Relaxed structures from a DFT study of PO adsorbed on Ni/Si-terminated NiSi(111)

They can include metastable forms and reference structures, such as a clean host or a free molecule. Learned potentials proposed many of the starting structures, and made any amorphous part.

A slab (Ni42OPSi48), relaxed in rev-vdW-DF2 with the first 51 atoms held:
92
Lattice="12.2077 0 0 -3.6401 9.4845 0 0 0 22.5" pbc="T T F"
Si 10.925 0.632 6
Si 5.643 3.794 6
Si 0.36 6.955 6
Ni 10.224 2.833 6.214
Ni 4.942 5.995 6.214
Ni -0.341 9.156 6.214
Si 5.426 0.475 6.349
Si 0.144 3.637 6.349
Si 7.069 6.798 6.349
Si 1.746 1.488 6.425
Si 8.671 4.65 6.425
Si 3.389 7.811 6.425
Ni 3.874 2.291 6.56
Ni -1.409 5.453 6.56
Ni 5.516 8.614 6.56
Si 8.455 1.331 6.774
Si 3.172 4.492 6.774
Si -2.11 7.654 6.774
Ni 6.365 2.25 7.511
Ni 1.083 5.412 7.511
Ni 8.008 8.573 7.511
Ni -0.119 1.743 7.78
Ni 6.806 4.905 7.78
Ni 1.523 8.066 7.78
Si 9.998 2.662 8.517
Si 4.716 5.824 8.517
Si -0.567 8.985 8.517
Ni 2.372 1.702 8.731
Ni 9.297 4.863 8.731
Ni 4.015 8.025 8.731
Si 6.102 0.357 8.942
Si 4.499 2.505 8.866
Si 0.82 3.518 8.942
Si -0.783 5.667 8.866
Si 7.745 6.68 8.942
Si 6.142 8.828 8.866
Ni 8.229 1.16 9.077
Ni 2.947 4.321 9.077
Ni -2.336 7.483 9.077
Si 0.603 0.2 9.291
Si 7.528 3.361 9.291
Si 2.246 6.522 9.291
Ni 10.721 1.119 10.028
Ni 5.438 4.28 10.028
Ni 0.156 7.441 10.028
Ni 4.236 0.612 10.297
Ni -1.046 3.773 10.297
Ni 5.879 6.934 10.297
Si 2.147 1.531 11.033
Si 9.072 4.692 11.033
Si 3.789 7.854 11.033
Ni 6.723 0.559 11.227
Ni 8.36 6.868 11.241
Ni 1.445 3.739 11.251
Si 8.851 1.329 11.426
Si 3.586 4.51 11.42
Si -1.708 7.652 11.42
Si 5.18 2.363 11.485
Si -0.11 5.537 11.48
Si 6.806 8.687 11.479
Ni 7.319 3.165 11.578
Ni 2.019 6.329 11.586
Ni -3.25 9.482 11.577
Si -0.278 2.225 11.718
Si 6.58 5.39 11.788
Si 1.343 8.554 11.795
Ni 9.777 3.102 12.53
Ni -0.776 9.443 12.527
Ni 4.455 6.311 12.557
Ni 3.298 2.61 12.846
Ni -2.006 5.74 12.849
Ni 4.935 8.959 12.894
Si 8.17 6.537 13.638
Si 6.575 0.314 13.659
Ni 5.748 2.544 13.707
Si 1.273 3.421 13.665
Ni 0.408 5.627 13.736
Ni 7.399 8.79 13.7
Ni -0.366 1.755 13.843
Si 7.843 3.443 13.931
Si 2.542 6.344 13.948
Si -2.664 9.391 13.949
Si 9.631 1.179 14.038
Ni 6.318 5.088 13.976
Si -1.039 7.514 14.017
Ni 1.151 8.176 13.981
Si 4.165 4.389 14.051
Si 4.227 0.908 14.209
Si -1.142 4.005 14.222
Si 5.816 7.272 14.241
O 10.345 3.67 15.723
P 8.996 2.66 15.771

A slab (Ni42OPSi48), relaxed in rev-vdW-DF2 with the first 51 atoms held:
92
Lattice="12.2077 0 0 -3.6401 9.4845 0 0 0 22.5" pbc="T T F"
Si 10.925 0.632 6
Si 5.643 3.794 6
Si 0.36 6.955 6
Ni 10.224 2.833 6.214
Ni 4.942 5.995 6.214
Ni -0.341 9.156 6.214
Si 5.426 0.475 6.349
Si 0.144 3.637 6.349
Si 7.069 6.798 6.349
Si 1.746 1.488 6.425
Si 8.671 4.65 6.425
Si 3.389 7.811 6.425
Ni 3.874 2.291 6.56
Ni -1.409 5.453 6.56
Ni 5.516 8.614 6.56
Si 8.455 1.331 6.774
Si 3.172 4.492 6.774
Si -2.11 7.654 6.774
Ni 6.365 2.25 7.511
Ni 1.083 5.412 7.511
Ni 8.008 8.573 7.511
Ni -0.119 1.743 7.78
Ni 6.806 4.905 7.78
Ni 1.523 8.066 7.78
Si 9.998 2.662 8.517
Si 4.716 5.824 8.517
Si -0.567 8.985 8.517
Ni 2.372 1.702 8.731
Ni 9.297 4.863 8.731
Ni 4.015 8.025 8.731
Si 6.102 0.357 8.942
Si 4.499 2.505 8.866
Si 0.82 3.518 8.942
Si -0.783 5.667 8.866
Si 7.745 6.68 8.942
Si 6.142 8.828 8.866
Ni 8.229 1.16 9.077
Ni 2.947 4.321 9.077
Ni -2.336 7.483 9.077
Si 0.603 0.2 9.291
Si 7.528 3.361 9.291
Si 2.246 6.522 9.291
Ni 10.721 1.119 10.028
Ni 5.438 4.28 10.028
Ni 0.156 7.441 10.028
Ni 4.236 0.612 10.297
Ni -1.046 3.773 10.297
Ni 5.879 6.934 10.297
Si 2.147 1.531 11.033
Si 9.072 4.692 11.033
Si 3.789 7.854 11.033
Ni 8.382 6.886 11.209
Ni 6.688 0.571 11.314
Ni 1.428 3.723 11.276
Si 8.853 1.318 11.419
Si 5.181 2.4 11.386
Si 3.567 4.546 11.404
Si -1.687 7.685 11.431
Si -0.117 5.54 11.49
Ni 2.018 6.327 11.549
Si 6.817 8.682 11.505
Ni 0.384 0 11.569
Ni 7.338 3.173 11.566
Si -0.329 2.2 11.784
Si 6.629 5.396 11.784
Si 1.298 8.531 11.807
Ni 9.785 3.124 12.517
Ni 2.82 0.004 12.617
Ni 3.317 2.626 12.735
Ni 4.449 6.279 12.662
Ni -1.992 5.769 12.857
Ni 4.917 8.902 12.868
Ni 5.817 2.442 13.545
Si 8.214 6.647 13.609
Si 6.519 0.201 13.701
Si 1.189 3.406 13.675
Ni 0.455 5.676 13.721
Ni 7.353 8.86 13.735
Si 7.908 3.175 13.936
Si 2.525 6.569 13.868
Si 0.904 0.105 13.95
Si 9.472 1.223 14.028
Ni -0.554 1.869 13.977
Si 4.409 4.275 13.977
Ni 6.517 5.011 13.975
Si -1.12 7.557 14.04
Ni 1.036 8.265 14.015
Si 4.141 1.038 14.262
Si -1.14 4.076 14.263
Si 5.877 7.217 14.285
P 2.81 3.297 15.337
O 3.411 1.754 15.636

A slab (Ni42OPSi48), relaxed in rev-vdW-DF2 with the first 51 atoms held:
92
Lattice="12.2077 0 0 -3.6401 9.4845 0 0 0 22.5" pbc="T T F"
Si 10.925 0.632 6
Si 5.643 3.794 6
Si 0.36 6.955 6
Ni 10.224 2.833 6.214
Ni 4.942 5.995 6.214
Ni -0.341 9.156 6.214
Si 5.426 0.475 6.349
Si 0.144 3.637 6.349
Si 7.069 6.798 6.349
Si 1.746 1.488 6.425
Si 8.671 4.65 6.425
Si 3.389 7.811 6.425
Ni 3.874 2.291 6.56
Ni -1.409 5.453 6.56
Ni 5.516 8.614 6.56
Si 8.455 1.331 6.774
Si 3.172 4.492 6.774
Si -2.11 7.654 6.774
Ni 6.365 2.25 7.511
Ni 1.083 5.412 7.511
Ni 8.008 8.573 7.511
Ni -0.119 1.743 7.78
Ni 6.806 4.905 7.78
Ni 1.523 8.066 7.78
Si 9.998 2.662 8.517
Si 4.716 5.824 8.517
Si -0.567 8.985 8.517
Ni 2.372 1.702 8.731
Ni 9.297 4.863 8.731
Ni 4.015 8.025 8.731
Si 6.102 0.357 8.942
Si 4.499 2.505 8.866
Si 0.82 3.518 8.942
Si -0.783 5.667 8.866
Si 7.745 6.68 8.942
Si 6.142 8.828 8.866
Ni 8.229 1.16 9.077
Ni 2.947 4.321 9.077
Ni -2.336 7.483 9.077
Si 0.603 0.2 9.291
Si 7.528 3.361 9.291
Si 2.246 6.522 9.291
Ni 10.721 1.119 10.028
Ni 5.438 4.28 10.028
Ni 0.156 7.441 10.028
Ni 4.236 0.612 10.297
Ni -1.046 3.773 10.297
Ni 5.879 6.934 10.297
Si 2.147 1.531 11.033
Si 9.072 4.692 11.033
Si 3.789 7.854 11.033
Ni 8.366 6.882 11.235
Ni 6.712 0.559 11.278
Ni 1.425 3.72 11.292
Si 8.86 1.324 11.421
Si 5.204 2.384 11.416
Si 3.576 4.53 11.389
Si -1.71 7.654 11.421
Si -0.115 5.539 11.48
Si 6.823 8.685 11.498
Ni 0.393 0.026 11.616
Ni 7.32 3.166 11.573
Ni 2.026 6.322 11.57
Si -0.318 2.229 11.793
Si 6.607 5.387 11.791
Si 1.332 8.537 11.781
Ni 9.742 3.128 12.519
Ni -0.79 9.429 12.543
Ni 4.485 6.301 12.557
Ni 3.328 2.614 12.705
Ni -1.988 5.756 12.861
Ni 4.926 8.923 12.867
Si 8.194 6.585 13.629
Si 6.514 0.25 13.687
Ni 5.722 2.493 13.654
Ni 0.468 5.636 13.722
Ni 7.362 8.827 13.735
Si 1.39 3.427 13.803
Ni -0.606 1.807 13.936
Si 7.853 3.183 13.931
Si 2.584 6.391 13.915
Si 4.235 4.359 13.967
Ni 6.43 5.004 13.98
Si -1.078 7.536 14.027
Ni 1.115 8.184 13.964
Si -2.699 9.474 14.038
Si 9.442 1.219 14.075
Si 4.107 0.978 14.207
Si -1.063 4.014 14.159
Si 5.849 7.213 14.253
P 1.632 1.744 15.514
O 3.26 1.333 15.632

A slab (Ni42OPSi48), relaxed in rev-vdW-DF2 with the first 51 atoms held:
92
Lattice="12.2077 0 0 -3.6401 9.4845 0 0 0 22.5" pbc="T T F"
Si 10.925 0.632 6
Si 5.643 3.794 6
Si 0.36 6.955 6
Ni 10.224 2.833 6.214
Ni 4.942 5.995 6.214
Ni -0.341 9.156 6.214
Si 5.426 0.475 6.349
Si 0.144 3.637 6.349
Si 7.069 6.798 6.349
Si 1.746 1.488 6.425
Si 8.671 4.65 6.425
Si 3.389 7.811 6.425
Ni 3.874 2.291 6.56
Ni -1.409 5.453 6.56
Ni 5.516 8.614 6.56
Si 8.455 1.331 6.774
Si 3.172 4.492 6.774
Si -2.11 7.654 6.774
Ni 6.365 2.25 7.511
Ni 1.083 5.412 7.511
Ni 8.008 8.573 7.511
Ni -0.119 1.743 7.78
Ni 6.806 4.905 7.78
Ni 1.523 8.066 7.78
Si 9.998 2.662 8.517
Si 4.716 5.824 8.517
Si -0.567 8.985 8.517
Ni 2.372 1.702 8.731
Ni 9.297 4.863 8.731
Ni 4.015 8.025 8.731
Si 6.102 0.357 8.942
Si 4.499 2.505 8.866
Si 0.82 3.518 8.942
Si -0.783 5.667 8.866
Si 7.745 6.68 8.942
Si 6.142 8.828 8.866
Ni 8.229 1.16 9.077
Ni 2.947 4.321 9.077
Ni -2.336 7.483 9.077
Si 0.603 0.2 9.291
Si 7.528 3.361 9.291
Si 2.246 6.522 9.291
Ni 10.721 1.119 10.028
Ni 5.438 4.28 10.028
Ni 0.156 7.441 10.028
Ni 4.236 0.612 10.297
Ni -1.046 3.773 10.297
Ni 5.879 6.934 10.297
Si 2.147 1.531 11.033
Si 9.072 4.692 11.033
Si 3.789 7.854 11.033
Ni 1.445 3.721 11.204
Ni 8.365 6.895 11.239
Ni 6.713 0.566 11.251
Si 8.854 1.351 11.409
Si 3.578 4.52 11.416
Si -1.712 7.659 11.402
Si 5.152 2.376 11.468
Si -0.116 5.533 11.486
Si 6.823 8.704 11.459
Ni 0.397 0.05 11.636
Ni 7.293 3.172 11.573
Ni 2.018 6.328 11.565
Si -0.316 2.248 11.828
Si 6.604 5.389 11.787
Si 1.344 8.541 11.796
Ni 9.767 3.142 12.542
Ni 4.478 6.309 12.548
Ni -0.766 9.425 12.496
Ni 3.248 2.617 12.827
Ni -1.995 5.776 12.848
Ni 4.941 8.933 12.84
Si 1.269 3.67 13.565
Si 8.17 6.559 13.63
Si 6.546 0.285 13.65
Ni 5.721 2.516 13.671
Ni 0.426 5.762 13.749
Ni 7.345 8.818 13.685
Si 7.859 3.2 13.925
Si 2.583 6.421 13.933
Si 9.464 1.228 14.038
Ni -0.585 1.911 14.015
Ni 6.428 5.01 13.976
Si -1.039 7.556 14.048
Ni 1.136 8.247 14.01
Si -2.699 9.248 13.999
Si 4.228 4.436 14.067
Si 4.142 0.972 14.238
Si 5.821 7.217 14.247
Si -1.139 4.12 14.276
O 1.104 1.089 15.086
P 2.381 2.26 15.122

A slab (Ni42OPSi48), relaxed in rev-vdW-DF2 with the first 51 atoms held:
92
Lattice="12.2077 0 0 -3.6401 9.4845 0 0 0 22.5" pbc="T T F"
Si 10.925 0.632 6
Si 5.643 3.794 6
Si 0.36 6.955 6
Ni 10.224 2.833 6.214
Ni 4.942 5.995 6.214
Ni -0.341 9.156 6.214
Si 5.426 0.475 6.349
Si 0.144 3.637 6.349
Si 7.069 6.798 6.349
Si 1.746 1.488 6.425
Si 8.671 4.65 6.425
Si 3.389 7.811 6.425
Ni 3.874 2.291 6.56
Ni -1.409 5.453 6.56
Ni 5.516 8.614 6.56
Si 8.455 1.331 6.774
Si 3.172 4.492 6.774
Si -2.11 7.654 6.774
Ni 6.365 2.25 7.511
Ni 1.083 5.412 7.511
Ni 8.008 8.573 7.511
Ni -0.119 1.743 7.78
Ni 6.806 4.905 7.78
Ni 1.523 8.066 7.78
Si 9.998 2.662 8.517
Si 4.716 5.824 8.517
Si -0.567 8.985 8.517
Ni 2.372 1.702 8.731
Ni 9.297 4.863 8.731
Ni 4.015 8.025 8.731
Si 6.102 0.357 8.942
Si 4.499 2.505 8.866
Si 0.82 3.518 8.942
Si -0.783 5.667 8.866
Si 7.745 6.68 8.942
Si 6.142 8.828 8.866
Ni 8.229 1.16 9.077
Ni 2.947 4.321 9.077
Ni -2.336 7.483 9.077
Si 0.603 0.2 9.291
Si 7.528 3.361 9.291
Si 2.246 6.522 9.291
Ni 10.721 1.119 10.028
Ni 5.438 4.28 10.028
Ni 0.156 7.441 10.028
Ni 4.236 0.612 10.297
Ni -1.046 3.773 10.297
Ni 5.879 6.934 10.297
Si 2.147 1.531 11.033
Si 9.072 4.692 11.033
Si 3.789 7.854 11.033
Ni 6.741 0.564 11.196
Ni 1.439 3.71 11.221
Ni 8.365 6.895 11.231
Si 8.869 1.327 11.419
Si 3.574 4.484 11.429
Si -1.724 7.682 11.407
Si 5.154 2.349 11.523
Si -0.108 5.535 11.457
Si 6.856 8.691 11.541
Ni 0.418 0.039 11.638
Ni 7.291 3.161 11.573
Ni 2.032 6.323 11.577
Si -0.36 2.234 11.771
Si 6.607 5.385 11.782
Si 1.383 8.554 11.763
Ni 9.717 3.141 12.542
Ni 4.488 6.285 12.543
Ni -0.732 9.408 12.53
Ni -1.987 5.78 12.818
Ni 3.229 2.539 12.941
Ni 4.984 8.911 12.88
Si 6.577 0.288 13.588
Si 1.217 3.51 13.585
Si 8.18 6.519 13.603
Ni 5.685 2.499 13.744
Ni 0.445 5.681 13.708
Si 1.372 0.956 13.835
Ni -0.632 1.988 13.941
Si 7.82 3.188 13.947
Ni 1.208 8.159 13.944
Ni 7.494 8.827 13.887
Si 4.202 4.387 14.034
Ni 6.4 5.008 13.969
Si 2.593 6.329 13.963
Si -0.961 7.485 14.001
Si 9.455 1.23 14.052
Si -1.176 4.152 14.242
Si 5.864 7.225 14.237
Si 4.244 0.843 14.387
O -1.899 7.81 15.357
P -3.039 9.039 15.444
